Relaxed surfaces of ZrSiO4 (I41/amd)

Miller indices refer to the conventional cell with roughly a = 6.6 Å, c = 6.0 Å. A slab's termination, or an adsorbate's site, needn't be the most stable one. Unless it was free, the lattice is the bulk crystal's, which may come from another functional.

A (100) slab (32 O, 8 Si and 8 Zr atoms), relaxed in r2SCAN:
48
Lattice="5.9886 0 0 0 6.6236 0 0 0 27.3731" pbc="T T F"
O 0.495 1.656 7.556
O 5.494 4.968 7.556
O 4.131 0.467 8.594
Si 5.27 1.656 8.612
O 4.131 2.845 8.594
O 1.858 3.779 8.594
Si 0.719 4.968 8.612
O 1.858 6.157 8.594
Zr 2.178 1.656 8.767
Zr 3.811 4.968 8.767
O 0.258 1.656 9.958
O 5.73 4.968 9.958
O 2.645 1.656 10.814
O 3.344 4.968 10.814
O 4.804 0.434 12.031
Zr 0.728 1.656 12.03
Si 3.735 1.656 12.029
O 4.804 2.878 12.031
O 1.185 3.745 12.031
Si 2.253 4.968 12.029
Zr 5.261 4.968 12.03
O 1.185 6.19 12.031
O 2.671 1.656 13.25
O 3.318 4.968 13.25
O 0.324 1.656 14.123
O 5.665 4.968 14.123
O 4.179 0.434 15.342
Zr 2.267 1.656 15.343
Si 5.248 1.656 15.344
O 4.179 2.878 15.342
O 1.809 3.745 15.342
Si 0.741 4.968 15.344
Zr 3.722 4.968 15.343
O 1.809 6.19 15.342
O 0.35 1.656 16.559
O 5.639 4.968 16.559
O 2.736 1.656 17.415
O 3.253 4.968 17.415
Zr 0.817 1.656 18.606
Zr 5.172 4.968 18.606
O 4.852 0.467 18.779
Si 3.713 1.656 18.761
O 4.852 2.845 18.779
O 1.137 3.779 18.779
Si 2.275 4.968 18.761
O 1.137 6.157 18.779
O 2.5 1.656 19.818
O 3.489 4.968 19.818

A (213) slab (56 O, 14 Si and 14 Zr atoms), relaxed in r2SCAN:
84
Lattice="5.559 0 0 -1.6129 14.2755 0 0 0 26.5159" pbc="T T F"
O 2.858 9.356 6.487
O 0.413 10.586 6.891
Si 1.766 9.981 7.484
Zr 4.432 9.522 7.718
O 1.945 3.291 7.894
O 4.885 4.119 7.916
O 4.304 0.831 8.202
O 2.861 10.799 8.446
O 4.052 7.788 8.542
O 1.07 8.839 8.529
Zr 3.681 2.808 8.574
O 2.19 5.947 9.088
Zr 0.877 4.39 9.183
Si 2.827 14.08 9.386
Si 3.512 6.679 9.585
O 1.666 12.933 9.559
O -0.673 10.089 9.821
O -1.36 13.262 9.77
O 4.769 5.739 10.039
Si 0.641 9.143 10.09
O -0.274 2.806 10.174
O 2.578 3.287 10.37
Zr 3.331 11.354 10.521
O 3.977 0.701 10.79
O 1.859 9.957 10.788
O 3.3 7.383 11.096
Zr 0.503 13.602 11.141
O 0.519 7.967 11.179
Si 5.118 1.783 11.379
O 1.02 4.873 11.516
O 0.913 0.895 11.637
Si 2.318 3.965 11.807
O -0.412 11.937 11.793
O 2.357 12.518 12.007
Zr -0.484 6.204 12.086
O 3.577 4.776 12.416
O 3.716 10.096 12.447
Zr 2.286 8.47 12.508
O 4.877 2.278 12.894
O 2.14 2.902 13.049
Si -0.531 10.839 13.003
O 0.976 14.143 13.18
O 0.797 9.946 13.273
O 1.246 6.912 13.404
Si 2.304 13.25 13.45
O 4.069 7.535 13.559
Zr 1.101 1.343 13.944
O -0.19 5.038 14.036
O 3.617 13.993 14.006
Zr 3.871 3.609 14.367
O -0.583 11.571 14.446
Si 1.069 5.848 14.646
O 2.186 12.152 14.66
O 2.474 8.918 14.815
O 2.366 4.941 14.936
Si 3.827 8.031 15.074
O 2.868 1.846 15.273
Zr 1.271 10.487 15.311
O 0.087 2.43 15.357
O -0.59 9.112 15.663
O -0.085 14.132 15.665
Zr 4.002 12.735 15.931
O 0.809 6.526 16.082
O 3.66 7.008 16.279
Si 2.746 0.67 16.363
O 4.176 4.075 16.414
O 2.446 14 16.632
O 3.134 10.827 16.683
Si -0.125 3.134 16.868
O 0.108 11.156 16.893
Si -1.054 10.009 17.067
Zr 2.509 5.423 17.269
O 1.197 3.867 17.365
O 2.317 0.975 17.924
O 4.894 2.025 17.911
Zr -0.294 7.006 17.879
O -1.087 13.289 18.007
O -0.917 8.983 18.251
O 4.061 5.695 18.537
O 1.442 6.522 18.559
Zr 4.514 0.292 18.734
Si 0.007 14.108 18.969
O 1.361 13.503 19.562
O 0.529 0.458 19.965

A (110) slab (24 O, 6 Si and 6 Zr atoms), relaxed in r2SCAN:
36
Lattice="5.559 0 0 -2.3332 5.0456 0 0 0 28.4327" pbc="T T F"
O 0.77 0.166 7.433
O 3.622 2.357 7.433
Si -1.75 3.784 8.225
Zr 2.196 1.261 8.455
O 2.461 3.486 9.169
O -0.402 4.082 9.169
O 3.653 0.837 9.867
O 0.74 1.686 9.867
Si -0.583 1.261 10.72
Zr 1.03 3.784 10.693
O -0.729 2.625 11.576
O 2.789 4.944 11.576
O 2.054 2.627 12.174
O 0.005 4.942 12.174
Si 2.196 1.261 13.042
Zr -1.75 3.784 13.046
O 0.894 0.824 13.908
O 3.498 1.699 13.908
O -0.273 3.347 14.525
O 2.332 4.222 14.525
Zr -0.583 1.261 15.386
Si 1.03 3.784 15.391
O 3.221 0.104 16.259
O 1.171 2.419 16.259
O 0.437 0.102 16.857
O 3.955 2.421 16.857
Zr 2.196 1.261 17.74
Si -1.75 3.784 17.713
O 2.486 3.36 18.566
O -0.427 4.209 18.566
O 3.628 0.964 19.263
O 0.764 1.559 19.263
Zr 1.03 3.784 19.977
Si -0.583 1.261 20.208
O -0.396 2.689 21
O 2.456 4.88 21

A (310) slab (40 O, 10 Si and 10 Zr atoms), relaxed in r2SCAN:
60
Lattice="5.9886 0 0 -2.9943 10.4729 0 0 0 26.7382" pbc="T T F"
O 2.403 9.804 7.543
O 2.025 0.397 8.066
Si -2.275 9.98 8.517
O 3.423 6.362 8.589
Zr 0.71 9.867 8.733
O -1.285 8.7 8.949
O 1.087 7.861 9.16
Si 2.227 6.735 9.59
O 2.472 3.264 9.686
Zr -0.891 6.79 9.738
O 2.752 10.414 9.816
O 1.087 5.619 9.964
O -1.162 4.727 10.264
O 3.311 0.107 10.644
Si 3.692 3.616 10.676
Zr 0.795 3.685 10.829
O 3.196 7.164 10.866
O 4.824 2.47 11.014
O 1.166 1.678 11.485
O -0.38 7.454 11.67
Si 2.242 0.511 11.814
Zr 5.256 0.524 11.782
O 2.741 4.078 11.946
O -1.822 9.82 12.194
O 1.778 8.999 12.426
O 0.352 4.342 12.754
Si 0.716 7.837 12.818
Zr 3.683 7.848 12.829
O 3.332 0.911 12.945
O 1.787 6.683 13.22
O 4.202 5.884 13.518
O -0.337 1.184 13.793
Si -0.716 4.73 13.92
Zr 2.306 4.719 13.91
O -0.352 8.225 13.984
O 4.211 3.568 14.313
O 1.822 2.748 14.544
O 3.248 8.49 14.792
Si 0.753 1.583 14.924
Zr 3.727 1.57 14.956
O 0.38 5.113 15.068
O 1.828 0.416 15.253
O 1.164 10.098 15.724
O 2.792 5.403 15.872
Zr -0.795 8.882 15.909
O -0.317 1.988 16.094
Si 2.296 8.951 16.063
O 1.162 7.841 16.474
O -1.087 6.948 16.775
O 3.237 2.154 16.922
Zr 0.891 5.777 17
Si 3.762 5.833 17.148
O -2.472 9.304 17.052
O -1.087 4.707 17.578
O 1.285 3.868 17.79
Zr -0.71 2.701 18.005
O 2.566 6.206 18.149
Si 2.275 2.588 18.221
O 0.969 1.697 18.672
O 3.586 2.763 19.195

A (101) slab (24 O, 6 Si and 6 Zr atoms), relaxed in r2SCAN:
36
Lattice="5.559 0 0 -1.6129 5.3198 0 0 0 27.216" pbc="T T F"
O 2.901 2.399 7.707
O -1.094 4.507 7.707
Zr 1.507 0.944 7.841
O 1.513 5.063 8.174
Si 4.152 3.105 8.448
O -0.068 2.112 8.508
Si 1.433 5.122 9.757
O 1.715 0.789 9.891
O 4.01 3.211 10.114
O 4.326 0.38 10.555
O 1.251 3.729 10.555
Zr 0.173 1.933 10.851
Zr 3.011 3.952 11.932
O 0.515 0.16 12.293
O 1.969 2.121 12.293
O 4.739 2.67 12.534
O 1.528 5.052 13.025
Si 1.839 0.698 13.054
Si 4.613 2.764 14.162
O 3.31 3.73 14.191
O 1.713 0.791 14.682
O 4.482 1.34 14.923
O 0.378 3.302 14.923
Zr 1.828 4.83 15.284
Zr 0.719 1.528 16.365
O 2.126 3.081 16.661
O 3.587 5.052 16.661
O 2.441 0.251 17.102
O 4.736 2.672 17.325
Si 3.405 3.659 17.459
O 0.96 1.349 18.708
Si 2.299 0.356 18.768
O 3.326 3.718 19.042
Zr -0.615 2.518 19.375
O 3.55 1.062 19.509
O 0.374 4.274 19.509
